Relaxed surfaces of Tm2BiO2 (I4/mmm)

Miller indices refer to the conventional cell with roughly a = 3.8 Å, c = 13.1 Å. A slab's termination, or an adsorbate's site, needn't be the most stable one. Unless it was free, the lattice is the bulk crystal's, which may come from another functional.

A (103) slab (5 Bi, 10 O and 10 Tm atoms), relaxed in r2SCAN:
25
Lattice="3.8004 0 0 -1.9002 8.7467 0 0 0 28.2707" pbc="T T F"
O 1.9 2.447 7.625
Tm 0 3.239 8.298
Bi 1.9 6.195 8.334
Tm 1.9 0.422 8.468
O 0 1.237 9.095
O 1.9 0.036 10.562
Tm 0 6.701 11.245
Tm 0 0.827 11.269
Bi 1.9 3.691 11.337
O 1.9 7.524 11.964
O 0 6.295 13.399
Bi 1.9 1.316 14.135
Tm 1.9 7.11 14.095
Tm 0 4.269 14.176
O 1.9 5.084 14.872
O 0 3.855 16.307
Bi 0 7.688 16.934
Tm 0 1.806 17.002
Tm 1.9 4.678 17.026
O 1.9 2.597 17.708
O 0 1.395 19.176
Tm 1.9 2.21 19.802
Bi 0 5.185 19.937
Tm 1.9 8.14 19.972
O 1.9 0.186 20.645

A (001) slab (4 Bi, 8 O and 8 Tm atoms), relaxed in r2SCAN:
20
Lattice="3.8004 0 0 0 7.6007 0 0 0 28.5678" pbc="T T F"
Bi 0 0 7.673
Tm 1.9 1.734 9.923
Tm 1.9 5.867 9.923
O 1.9 3.8 10.698
O 0 1.865 11.003
O 0 5.736 11.003
O 1.9 0 11.173
Tm 0 3.8 11.917
Tm 0 0 12.173
Bi 1.9 2.032 14.284
Bi 1.9 5.569 14.284
Tm 0 0 16.395
Tm 0 3.8 16.651
O 1.9 0 17.395
O 0 1.865 17.565
O 0 5.736 17.565
O 1.9 3.8 17.87
Tm 1.9 1.734 18.645
Tm 1.9 5.867 18.645
Bi 0 0 20.895

A (101) slab (8 Bi, 16 O and 16 Tm atoms), relaxed in r2SCAN:
40
Lattice="7.1575 0 0 2.0178 7.328 0 0 0 29.9138" pbc="T T F"
Bi 9.035 7.319 8.192
O 3.595 0.994 8.515
O 4.775 4.58 8.487
Tm 6.07 6.263 8.823
Tm 5.062 2.497 8.889
Tm 3.246 5.054 10.02
Tm 2.14 1.339 10.057
O 3.603 2.943 10.359
O 4.707 6.588 10.407
Bi 7.24 3.888 11.137
Bi 6.197 0.256 11.229
O 2.615 1.24 12.21
O 3.622 4.92 12.195
Tm 4.089 2.818 12.504
Tm 5.124 6.464 12.544
Tm 1.102 1.67 13.727
Tm 2.107 5.329 13.724
O 2.587 3.23 14.04
O 3.598 6.89 14.046
Bi 5.165 0.553 14.888
Bi 6.123 4.222 15.026
O 1.544 1.545 15.874
O 2.551 5.213 15.868
Tm 3.028 3.106 16.187
Tm 4.041 6.775 16.19
Tm 7.2 1.957 17.409
Tm 8.182 5.639 17.369
O 1.515 3.535 17.704
O 2.526 7.183 17.718
Bi 5.091 4.519 18.685
Bi 4.048 0.887 18.777
O 8.599 5.515 19.507
O 0.527 1.832 19.555
Tm 1.991 3.436 19.856
Tm 2.903 7.049 19.894
Tm 6.226 2.279 21.025
Tm 7.236 5.841 21.09
O 6.513 0.196 21.426
O 7.693 3.781 21.398
Bi 4.271 4.784 21.721

A (102) slab (14 Bi, 28 O and 28 Tm atoms), relaxed in r2SCAN:
70
Lattice="7.6007 0 0 0 15.2907 0 0 0 26.8416" pbc="T T F"
O 1.905 2.657 7.61
O 5.695 2.853 7.636
Tm 0.052 3.59 8.187
Tm 3.745 3.614 8.18
Bi 1.888 6.292 8.17
Tm 1.921 0.885 8.879
Tm 5.677 0.965 8.875
Bi 3.83 13.439 9.128
O 0.004 1.82 9.321
O 3.793 1.872 9.348
O 3.8 9.701 9.282
O 7.6 9.701 9.288
Bi 7.585 13.354 9.267
Tm 5.694 10.549 9.825
Tm 1.904 10.569 9.787
Tm 0.049 7.847 10.376
Tm 3.75 7.843 10.369
Bi 5.709 4.845 10.845
Bi 1.882 4.789 10.925
O 5.698 8.665 10.901
O 1.905 1.014 11.004
O 5.695 1.027 11.001
O 1.901 8.768 10.985
Tm 0.002 1.919 11.538
Tm 3.797 1.94 11.554
Tm 1.912 14.394 12.055
Tm 5.688 14.402 12.064
O 0.001 0.035 12.596
O 3.799 0.056 12.612
O 0.012 7.71 12.592
O 3.788 7.698 12.575
Bi 3.831 11.485 12.63
Bi 7.577 11.542 12.555
Tm 5.696 8.599 13.11
Tm 1.903 8.631 13.17
Tm 0.005 5.836 13.732
Tm 3.797 5.805 13.671
Bi 1.87 2.95 14.211
O 5.689 6.725 14.25
O 1.902 14.38 14.229
O 5.699 14.4 14.246
Bi 5.724 2.894 14.287
O 1.913 6.738 14.266
Tm 0.012 0.033 14.777
Tm 3.789 0.041 14.786
Tm 1.903 12.495 15.287
Tm 5.699 12.516 15.303
O 0.006 13.408 15.841
O 3.796 13.421 15.837
O 3.799 5.667 15.856
O 0.002 5.77 15.941
Bi 3.819 9.646 15.917
Bi 7.592 9.591 15.996
Tm 1.951 6.592 16.473
Tm 5.652 6.588 16.466
Tm 0.007 3.887 17.016
Tm 3.796 3.866 17.055
O 1.908 12.563 17.493
O 5.696 12.615 17.521
Bi 5.716 1.081 17.574
O 1.901 4.734 17.56
O 5.702 4.734 17.554
Bi 1.871 0.996 17.713
Tm 0.023 13.471 17.966
Tm 3.779 13.55 17.962
Bi 3.812 8.144 18.671
Tm 1.956 10.821 18.662
Tm 5.649 10.845 18.655
O 0.006 11.582 19.205
O 3.795 11.779 19.232

A (105) slab (12 Bi, 24 O and 24 Tm atoms), relaxed in r2SCAN:
60
Lattice="3.8004 0 0 0 23.1755 0 0 0 28.3541" pbc="T T F"
Bi 0 23.045 7.827
O 0 16.843 8.131
O 1.9 4.959 8.233
Tm 0 14.74 8.35
Tm 1.9 2.819 8.694
Tm 1.9 17.401 9.025
Tm 0 5.595 9.055
O 1.9 15.182 9.161
O 0 3.488 9.467
Bi 1.9 8.464 9.698
Bi 0 20.246 9.752
O 0 13.406 10.067
Tm 0 11.163 10.552
O 1.9 2.026 10.666
Tm 1.9 23.026 10.781
Tm 1.9 14.024 11.087
O 1.9 11.879 11.309
Tm 0 2.617 11.514
O 0 0.453 11.703
Bi 0 17.076 11.796
Bi 1.9 5.409 12.065
O 0 10.37 12.512
Tm 0 8.177 12.746
O 1.9 22.032 12.719
Tm 1.9 19.872 12.767
Tm 1.9 10.979 13.378
O 1.9 8.825 13.625
Tm 0 22.609 13.612
O 0 20.427 13.687
Bi 0 13.847 13.907
Bi 1.9 2.221 14.447
O 0 7.243 14.73
Tm 1.9 16.634 14.743
O 1.9 18.816 14.667
Tm 0 5.089 14.976
Tm 1.9 7.89 15.608
O 0 17.211 15.635
Tm 0 19.372 15.587
O 1.9 5.698 15.842
Bi 0 10.658 16.289
Bi 1.9 22.167 16.558
O 1.9 15.615 16.651
Tm 1.9 13.451 16.84
O 0 4.189 17.045
Tm 0 2.044 17.268
Tm 0 16.217 17.573
O 0 14.042 17.688
Tm 1.9 4.905 17.803
O 1.9 2.662 18.287
Bi 1.9 18.997 18.602
Bi 0 7.604 18.656
O 1.9 12.579 18.887
O 0 0.885 19.193
Tm 1.9 10.472 19.299
Tm 0 21.842 19.33
Tm 0 13.249 19.66
Tm 1.9 1.328 20.004
O 0 11.109 20.121
O 1.9 22.4 20.223
Bi 1.9 16.198 20.527
